Relaxed point defects in LaTa7O19 (P-6c2)

Each is one defect in a periodic cell, named by the atoms that it adds and removes. Nearby atoms may have rearranged, and its site needn't be the most stable one. Unless it was free, the lattice is the bulk crystal's, which may come from another functional.

One interstitial B atom (BLa6O114Ta42, charge +1), loosely relaxed in r2SCAN:
163
Lattice="9.3643 5.4065 0 0 10.813 0 0 0 20.0286" pbc="T T T"
Ta 3.115 8.997 0.001
La 0.012 10.799 0.022
O 4.74 9.252 1.143
O 8.393 10.369 1.109
O 1.601 3.865 1.162
O 5.25 4.895 1.151
O 2.505 7.501 1.153
O 8.765 7.549 1.152
O 2.151 10.317 1.151
O 5.588 12.899 1.152
O 7.855 14.526 1.176
O 0.015 10.806 2.631
O 6.249 10.869 2.635
O 3.135 5.453 2.708
O 0.729 5.82 3.048
Ta 8.228 10.53 3.017
Ta 5.251 12.67 3.045
O 1.497 1.819 3.083
O 3.802 3.094 3.103
Ta 1.961 3.803 3.134
Ta 5.147 5.347 3.116
O 7.093 5.838 3.053
Ta 2.119 7.237 3.127
Ta 8.55 7.212 3.128
O 4.883 7.251 3.071
O 0.669 8.515 3.061
O 7.087 8.649 3.054
Ta 5.113 9.184 3.12
Ta 2.004 10.662 3.128
O 3.872 11.287 3.147
Ta 8.172 14.666 3.14
O 6.208 3.6 3.315
O 3.113 8.984 3.32
O 9.354 9.021 3.495
O 7.826 12.593 3.669
O 2.121 4.118 5.002
O 4.89 5.203 5.002
O 8.695 6.946 5.007
O 2.398 7.023 5.008
O 5.21 9.471 5.008
O 1.707 10.571 5.012
O 7.741 10.715 5.003
B 7.327 12.132 5.004
O 5.85 12.329 5
O 8.317 14.994 5.007
O 7.815 12.588 6.345
O 9.349 9.013 6.515
O 6.22 3.605 6.69
O 3.103 9.001 6.697
O 1.517 1.837 6.933
O 3.829 3.142 6.904
Ta 1.957 3.828 6.872
Ta 5.135 5.326 6.889
Ta 2.118 7.248 6.889
O 4.871 7.244 6.934
Ta 8.535 7.207 6.883
Ta 5.107 9.165 6.894
Ta 2.021 10.71 6.89
O 3.874 11.326 6.86
Ta 8.181 14.661 6.869
O 0.742 5.792 6.953
O 7.081 5.845 6.96
O 0.638 8.465 6.97
O 7.084 8.645 6.963
Ta 8.224 10.523 6.989
Ta 5.267 12.68 6.959
O 3.132 5.467 7.311
O 0.022 10.804 7.371
O 6.243 10.864 7.371
O 7.852 14.539 8.838
O 1.605 3.866 8.853
O 5.247 4.893 8.863
O 2.506 7.506 8.862
O 8.774 7.546 8.857
O 4.736 9.257 8.867
O 2.152 10.325 8.861
O 8.396 10.369 8.898
O 5.6 12.903 8.854
Ta 6.238 3.634 10.045
La 3.123 5.427 10.023
Ta 3.112 8.998 10.018
La 0.007 10.798 9.994
La 6.223 10.803 10.05
Ta 0.04 3.583 10.06
O 0.665 2.086 11.128
O 7.237 4.913 11.107
O 1.499 9.219 11.125
O 7.773 9.221 11.138
O 6.84 12.921 11.138
O 4.609 3.816 11.162
O 1.029 4.896 11.183
O 3.752 7.497 11.169
O 4.107 10.287 11.154
O 0.002 10.81 12.601
O 6.249 10.82 12.636
O 3.14 5.409 12.727
O 5.612 6.021 13.045
Ta 0.835 1.783 13.146
O 2.39 2.987 13.068
Ta 4.174 3.642 13.145
Ta 7.402 5.24 13.144
Ta 1.091 5.363 13.148
O 1.392 7.243 13.059
Ta 4.119 7.199 13.143
O 7.908 7.229 13.089
O 5.496 8.632 13.091
Ta 1.138 9.186 13.14
Ta 7.445 9.203 13.141
Ta 4.251 10.584 13.146
O 2.316 11.18 13.101
O 8.526 11.252 13.094
O 4.717 12.559 13.097
Ta 7.054 12.66 13.139
O 8.528 14.027 13.083
O 6.192 3.652 13.342
O 0.068 3.63 13.365
O 3.12 8.945 13.373
O 0.665 1.542 15.022
O 4.143 4.007 15.022
O 1.439 5.221 15.022
O 7.681 5.213 15.023
O 3.845 6.967 15.023
O 1 9.445 15.023
O 7.312 9.46 15.02
O 4.566 10.566 15.022
O 6.885 12.423 15.021
O 0.068 3.63 16.68
O 6.191 3.653 16.702
O 3.119 8.944 16.671
Ta 0.833 1.782 16.898
Ta 4.171 3.641 16.898
Ta 7.401 5.24 16.906
Ta 1.089 5.363 16.896
Ta 4.12 7.2 16.903
Ta 1.137 9.185 16.909
Ta 7.444 9.204 16.899
Ta 4.248 10.583 16.902
O 2.315 11.18 16.943
O 8.525 11.251 16.946
O 4.718 12.558 16.949
Ta 7.051 12.66 16.905
O 2.39 2.985 16.974
O 5.613 6.023 17.004
O 1.39 7.243 16.988
O 7.91 7.229 16.956
O 5.496 8.632 16.952
O 8.527 14.028 16.962
O 3.14 5.409 17.316
O 0.001 10.81 17.446
O 6.249 10.82 17.406
O 0.671 2.086 18.916
O 4.61 3.815 18.882
O 1.029 4.898 18.861
O 7.238 4.912 18.94
O 3.751 7.494 18.875
O 1.5 9.219 18.917
O 7.773 9.224 18.903
O 4.106 10.287 18.889
O 6.847 12.92 18.905
Ta 0.038 3.581 19.979
Ta 6.234 3.629 19.998
La 3.124 5.421 20.023
La 6.219 10.803 19.989

One interstitial B atom (BLa6O114Ta42, charge +2, atomic moments summing to 0.8 μB), loosely relaxed in r2SCAN:
163
Lattice="9.3643 5.4065 0 0 10.813 0 0 0 20.0286" pbc="T T T"
Ta 3.116 8.997 0
La 0.01 10.797 0.022
O 8.388 10.363 1.115
O 1.595 3.866 1.168
O 5.245 4.886 1.163
O 2.51 7.502 1.162
O 8.77 7.548 1.156
O 4.733 9.26 1.153
O 2.142 10.307 1.16
O 5.588 12.9 1.16
O 7.848 14.53 1.182
O 0.016 10.805 2.633
O 6.249 10.872 2.638
O 3.138 5.455 2.712
O 0.729 5.822 3.046
Ta 8.231 10.535 3.019
Ta 5.251 12.671 3.046
O 1.492 1.817 3.091
O 3.797 3.085 3.099
Ta 1.965 3.802 3.135
Ta 5.154 5.354 3.122
O 7.097 5.835 3.055
Ta 2.122 7.238 3.128
Ta 8.558 7.214 3.13
O 4.893 7.253 3.076
O 0.671 8.517 3.061
O 7.091 8.652 3.051
Ta 5.119 9.186 3.122
Ta 2.006 10.66 3.134
Ta 8.174 14.664 3.145
O 3.872 11.284 3.152
O 6.207 3.599 3.327
O 3.116 8.982 3.329
O 9.355 9.024 3.501
O 7.833 12.593 3.672
O 2.119 4.122 5.003
O 4.875 5.198 5.003
O 8.69 6.946 5.007
O 2.399 7.02 5.008
O 5.205 9.481 5.009
O 1.687 10.557 5.012
O 7.736 10.711 5.004
B 7.326 12.13 5.004
O 5.851 12.327 5
O 8.317 15 5.007
O 7.817 12.587 6.344
O 9.352 9.018 6.509
O 6.22 3.604 6.678
O 3.108 8.998 6.69
O 1.511 1.835 6.925
O 3.826 3.133 6.908
Ta 1.964 3.823 6.873
Ta 5.144 5.333 6.887
Ta 2.121 7.249 6.888
O 4.883 7.246 6.932
Ta 8.547 7.21 6.885
Ta 5.116 9.166 6.893
Ta 2.024 10.704 6.887
O 3.872 11.324 6.854
Ta 8.184 14.663 6.87
O 0.74 5.799 6.956
O 7.088 5.841 6.96
O 0.643 8.472 6.969
O 7.089 8.647 6.966
Ta 8.229 10.529 6.989
Ta 5.268 12.68 6.961
O 3.134 5.469 7.308
O 0.023 10.805 7.372
O 6.244 10.866 7.369
O 1.598 3.869 8.845
O 5.601 12.904 8.846
O 7.847 14.542 8.833
O 5.246 4.887 8.852
O 2.509 7.506 8.855
O 8.776 7.547 8.854
O 4.73 9.262 8.858
O 2.145 10.317 8.852
O 8.39 10.365 8.895
Ta 6.235 3.634 10.045
La 3.127 5.423 10.018
Ta 3.114 9.001 10.017
La 0.011 10.801 9.992
Ta 0.043 3.583 10.062
La 6.218 10.804 10.051
O 0.659 2.087 11.13
O 7.237 4.909 11.108
O 1.501 9.221 11.127
O 7.775 9.227 11.138
O 6.834 12.923 11.139
O 4.611 3.821 11.161
O 1.031 4.893 11.18
O 3.746 7.498 11.164
O 4.107 10.283 11.154
O 0 10.81 12.6
O 6.249 10.82 12.636
O 3.139 5.409 12.724
O 5.611 6.021 13.039
Ta 0.836 1.783 13.146
O 2.389 2.988 13.066
Ta 4.174 3.643 13.144
Ta 7.4 5.241 13.141
Ta 1.092 5.359 13.149
O 1.393 7.242 13.057
Ta 4.117 7.199 13.142
O 7.906 7.229 13.087
O 5.495 8.631 13.088
Ta 1.138 9.185 13.139
Ta 7.441 9.201 13.141
Ta 4.249 10.585 13.144
O 2.316 11.181 13.098
O 8.528 11.253 13.09
O 4.716 12.561 13.092
Ta 7.056 12.658 13.139
O 8.528 14.026 13.081
O 6.192 3.652 13.344
O 0.066 3.63 13.366
O 3.12 8.946 13.372
O 0.66 1.539 15.021
O 4.139 4.008 15.022
O 1.44 5.223 15.022
O 7.679 5.21 15.023
O 3.847 6.966 15.022
O 1.005 9.449 15.022
O 7.312 9.471 15.02
O 4.565 10.564 15.021
O 6.874 12.422 15.021
O 0.067 3.629 16.677
O 6.192 3.652 16.7
O 3.12 8.945 16.671
Ta 0.836 1.781 16.896
Ta 4.173 3.643 16.899
Ta 7.401 5.241 16.906
Ta 1.092 5.359 16.896
Ta 4.118 7.199 16.903
Ta 1.138 9.183 16.908
Ta 7.442 9.201 16.898
Ta 4.248 10.585 16.899
O 2.316 11.181 16.944
O 8.526 11.252 16.949
Ta 7.055 12.658 16.903
O 2.39 2.987 16.978
O 5.612 6.022 17.006
O 1.392 7.242 16.987
O 7.907 7.229 16.956
O 5.496 8.632 16.954
O 4.718 12.56 16.954
O 8.527 14.026 16.962
O 3.139 5.408 17.318
O 0 10.809 17.444
O 6.249 10.82 17.406
O 0.663 2.086 18.914
O 4.611 3.823 18.883
O 1.031 4.893 18.863
O 7.237 4.908 18.938
O 3.747 7.496 18.879
O 1.503 9.221 18.915
O 7.775 9.227 18.901
O 4.107 10.282 18.889
O 6.835 12.922 18.904
Ta 0.038 3.582 19.977
Ta 6.235 3.63 19.998
La 3.124 5.424 20.025
La 6.221 10.801 19.988
